Relaxed point defects in HfCa2O4 (Pbca)

Each is one defect in a periodic cell, named by the atoms that it adds and removes. Nearby atoms may have rearranged, and its site needn't be the most stable one. Unless it was free, the lattice is the bulk crystal's, which may come from another functional.

One Ca vacancy (Ca31Hf16O64, net moment 2 μB), relaxed in r2SCAN:
111
Lattice="0 -11.5312 0 0 0 -11.8416 11.2782 17.2967 0" pbc="T T T"
Hf 8.434 2.883 -11.82
O 1.127 -4.047 -11.467
O 1.728 -1.129 -11.465
O 6.738 1.755 -11.473
O 7.363 10.392 -11.467
O 1.697 -6.93 -11.44
O 1.113 1.694 -11.383
O 7.342 4.626 -11.44
O 6.757 7.494 -11.448
Ca 2.93 0.321 -10.073
Ca 2.878 -5.449 -10.03
Ca 5.579 -2.558 -10.008
Ca 5.578 3.204 -10.007
O 10.575 5.305 -10.012
Ca 8.426 6.124 -9.969
Ca 11.203 8.957 -10
Ca 8.513 11.836 -9.986
Ca 11.206 14.593 -9.978
O 3.363 -3.132 -9.875
O 5.143 -0.226 -9.889
O 3.363 2.636 -9.856
O 5.099 5.527 -9.864
O 8.98 8.405 -9.87
O 10.739 11.313 -9.863
O 8.959 2.614 -9.842
O 0.558 -8.477 -7.9
O 2.396 -5.916 -7.895
O 0.555 -3.237 -7.918
O 2.778 -0.385 -7.928
O 6.136 2.657 -7.907
O 7.835 5.529 -7.907
O 6.143 8.406 -7.903
O 7.874 11.275 -7.913
Ca 5.645 0.337 -7.762
Ca 2.797 3.276 -7.751
Ca 8.377 8.979 -7.755
Ca 0.127 -5.628 -7.726
Ca 2.763 -2.714 -7.735
Ca 8.372 3.215 -7.74
Ca 5.628 6.067 -7.733
O 3.934 -4.029 -6.26
O 4.479 -1.144 -6.345
O 3.888 1.757 -6.299
O 4.504 4.612 -6.284
O 9.48 7.577 -6.265
O 10.111 10.381 -6.263
O 9.543 13.258 -6.331
O 10.04 4.512 -6.243
Hf 8.485 5.78 -5.969
Hf 11.257 8.583 -5.989
Hf 11.251 14.402 -5.978
Hf 2.811 -5.773 -5.857
Hf 5.621 2.88 -5.904
Hf 5.648 8.616 -5.9
Hf 8.443 11.543 -5.93
Hf 2.766 0.026 -5.849
O 1.672 -1.709 -5.566
O 1.675 -7.459 -5.489
O 1.117 -4.614 -5.503
O 6.721 1.156 -5.541
O 7.284 4.065 -5.506
O 6.728 6.93 -5.493
O 7.293 9.825 -5.501
O 1.155 1.206 -5.445
Ca 11.174 16.951 -4.162
Ca 2.831 -3.191 -4.106
Ca 5.629 -0.299 -4.094
Ca 2.848 2.595 -4.095
Ca 8.554 2.624 -4.125
Ca 5.607 5.423 -4.099
Ca 8.535 8.343 -4.121
Ca 11.183 11.191 -4.13
O 10.739 8.898 -3.95
O 3.391 -5.5 -3.896
O 5.045 -2.575 -3.942
O 3.4 0.219 -3.941
O 5.078 3.111 -3.911
O 8.979 6.001 -3.939
O 8.958 11.806 -3.935
O 10.79 14.617 -3.934
O 0.521 -5.551 -2
O 2.269 -2.648 -1.992
O 0.574 0.224 -2.048
O 6.192 0.265 -2.002
O 2.261 3.109 -1.975
O 7.973 3.15 -1.984
O 6.173 5.997 -1.99
O 7.901 8.889 -2.004
Ca 0.035 -8.926 -1.885
Ca 2.819 -0.35 -1.865
Ca 5.681 8.318 -1.871
Ca 2.746 -6.083 -1.841
Ca 0.049 -3.238 -1.846
Ca 5.722 2.582 -1.841
Ca 8.381 5.48 -1.842
Ca 8.414 11.23 -1.847
O 9.618 6.943 -0.459
O 3.932 -4.618 -0.416
O 4.532 -1.734 -0.429
O 3.923 1.133 -0.401
O 4.516 4.024 -0.4
O 10.157 9.803 -0.416
O 9.586 12.705 -0.4
O 10.178 15.588 -0.318
Hf 0.061 0.018 -0.123
Hf 2.821 -2.885 -0.012
Hf 5.657 -0.005 -0.027
Hf 2.821 2.883 -0.002
Hf 5.629 5.767 -0.008
Hf 8.457 8.648 -0.03
Hf 11.272 11.518 -0.008
